Relaxed structures: I4/mmm Cs2HgO2(001) on Pnma GaO2H(100)

2 cells of Cs2HgO2(001) on 3 of GaO2H(100), with [010] along [001]; the film is strained by +2.8% and +2.2% in the plane and −1.5% along its normal. The learned potential PET-MAD placed the film on the substrate, for up to three pairs of terminations. DFT then relaxed up to 6 Å on each side of the interface, with the rest of the substrate held and the rest of the film rigid, and the same atoms of each slab alone.

The interface (12 Cs, 24 Ga, 24 H, 6 Hg and 60 O atoms), relaxed in r2SCAN+rVV10:
126
Lattice="0 4.4792 0 -8.9039 0 0 0 0 56" pbc="T T F"
O -8.161 0.598 7.539
O -5.193 0.598 7.539
O -2.225 0.598 7.539
H -8.161 1.562 7.706
H -5.193 1.562 7.706
H -2.225 1.562 7.706
Ga -6.679 4.251 8.533
Ga -3.711 4.251 8.533
Ga -0.743 4.251 8.533
O -8.163 3.043 8.913
O -5.195 3.043 8.913
O -2.227 3.043 8.913
O -6.68 0.855 10.089
O -3.712 0.855 10.089
O -0.744 0.855 10.089
Ga -8.164 1.997 10.533
Ga -5.196 1.997 10.533
Ga -2.228 1.997 10.533
H -6.679 4.064 11.065
H -3.711 4.064 11.065
H -0.743 4.064 11.065
O -6.677 3.116 11.391
O -3.709 3.116 11.391
O -0.742 3.116 11.391
O -8.162 1.352 12.493
O -5.194 1.352 12.493
O -2.226 1.352 12.493
H -8.162 0.406 12.841
H -5.194 0.406 12.841
H -2.226 0.406 12.841
Ga -6.678 2.479 13.343
Ga -3.71 2.479 13.343
Ga -0.742 2.479 13.343
O -8.162 3.614 13.834
O -5.194 3.614 13.834
O -2.226 3.614 13.834
O -6.678 1.375 14.938
O -3.71 1.375 14.938
O -0.742 1.375 14.938
Ga -8.162 0.24 15.429
Ga -5.194 0.24 15.429
Ga -2.226 0.24 15.429
H -6.678 2.646 15.931
H -3.71 2.646 15.931
H -0.742 2.646 15.931
O -6.678 3.592 16.278
O -3.71 3.592 16.278
O -0.742 3.592 16.278
O -8.162 0.887 17.375
O -5.194 0.887 17.375
O -2.226 0.887 17.375
H -8.162 1.833 17.722
H -5.194 1.833 17.722
H -2.226 1.833 17.722
Ga -6.678 4.239 18.225
Ga -3.71 4.239 18.225
Ga -0.742 4.239 18.225
O -8.162 3.105 18.716
O -5.194 3.105 18.716
O -2.226 3.105 18.716
O -6.678 0.865 19.819
O -3.71 0.865 19.819
O -0.742 0.865 19.819
Ga -8.162 2 20.31
Ga -5.194 2 20.31
Ga -2.226 2 20.31
H -6.678 4.073 20.813
H -3.71 4.073 20.813
H -0.742 4.073 20.813
O -6.678 3.127 21.16
O -3.71 3.127 21.16
O -0.742 3.127 21.16
O -8.163 1.362 22.262
O -5.197 1.361 22.259
O -2.224 1.361 22.259
H -8.163 0.412 22.581
H -5.196 0.411 22.574
H -2.225 0.411 22.574
Ga -6.679 2.475 23.125
Ga -3.711 2.473 23.125
Ga -0.742 2.475 23.125
O -8.162 3.616 23.576
O -5.194 3.613 23.573
O -2.227 3.613 23.573
O -6.678 1.42 24.739
O -3.71 1.414 24.726
O -0.743 1.42 24.739
Ga -8.162 0.218 25.136
Ga -5.191 0.217 25.126
Ga -2.23 0.217 25.126
H -6.683 2.886 25.926
H -0.738 2.886 25.927
H -3.71 2.918 26.056
O -6.675 3.849 26.107
O -0.746 3.85 26.108
O -3.71 3.889 26.144
Cs -5.927 3.853 29.249
Cs -1.505 3.853 29.248
O -8.165 1.608 29.62
O -3.713 1.617 29.628
Hg -8.173 1.604 31.582
Hg -3.721 1.607 31.591
O -8.181 1.599 33.55
O -3.729 1.598 33.557
Cs -5.952 3.84 33.901
Cs -1.5 3.84 33.901
Cs -8.179 1.601 36.399
Cs -3.727 1.601 36.399
O -5.953 3.84 36.758
O -1.501 3.84 36.758
Hg -5.953 3.84 38.741
Hg -1.501 3.84 38.741
O -5.952 3.84 40.723
O -1.5 3.84 40.723
Cs -8.178 1.601 41.083
Cs -3.726 1.601 41.083
Cs -5.953 3.84 43.581
Cs -1.501 3.84 43.581
O -8.179 1.601 43.94
O -3.727 1.601 43.94
Hg -8.176 1.606 45.907
Hg -3.724 1.606 45.907
O -8.171 1.612 47.871
O -3.72 1.612 47.871
Cs -5.949 3.847 48.351
Cs -1.497 3.847 48.351

The strained slab of I4/mmm Cs2HgO2(001) alone (12 Cs, 6 Hg and 12 O atoms), relaxed in r2SCAN+rVV10:
30
Lattice="0 4.4792 0 -8.9039 0 0 0 0 33.6" pbc="T T F"
Cs -5.946 3.829 7.266
Cs -1.497 3.837 7.267
O -8.165 1.602 7.675
O -3.713 1.603 7.675
Hg -8.176 1.593 9.639
Hg -3.724 1.593 9.639
O -8.185 1.585 11.605
O -3.733 1.585 11.605
Cs -5.953 3.822 11.968
Cs -1.501 3.822 11.968
Cs -8.179 1.582 14.466
Cs -3.727 1.582 14.466
O -5.953 3.822 14.825
O -1.501 3.822 14.825
Hg -5.953 3.822 16.808
Hg -1.501 3.822 16.808
O -5.953 3.821 18.79
O -1.501 3.821 18.79
Cs -8.178 1.582 19.15
Cs -3.727 1.582 19.15
Cs -5.953 3.822 21.648
Cs -1.501 3.822 21.648
O -8.179 1.582 22.007
O -3.727 1.582 22.007
Hg -8.176 1.588 23.974
Hg -3.724 1.588 23.974
O -8.172 1.593 25.938
O -3.72 1.593 25.938
Cs -5.95 3.829 26.418
Cs -1.498 3.829 26.418
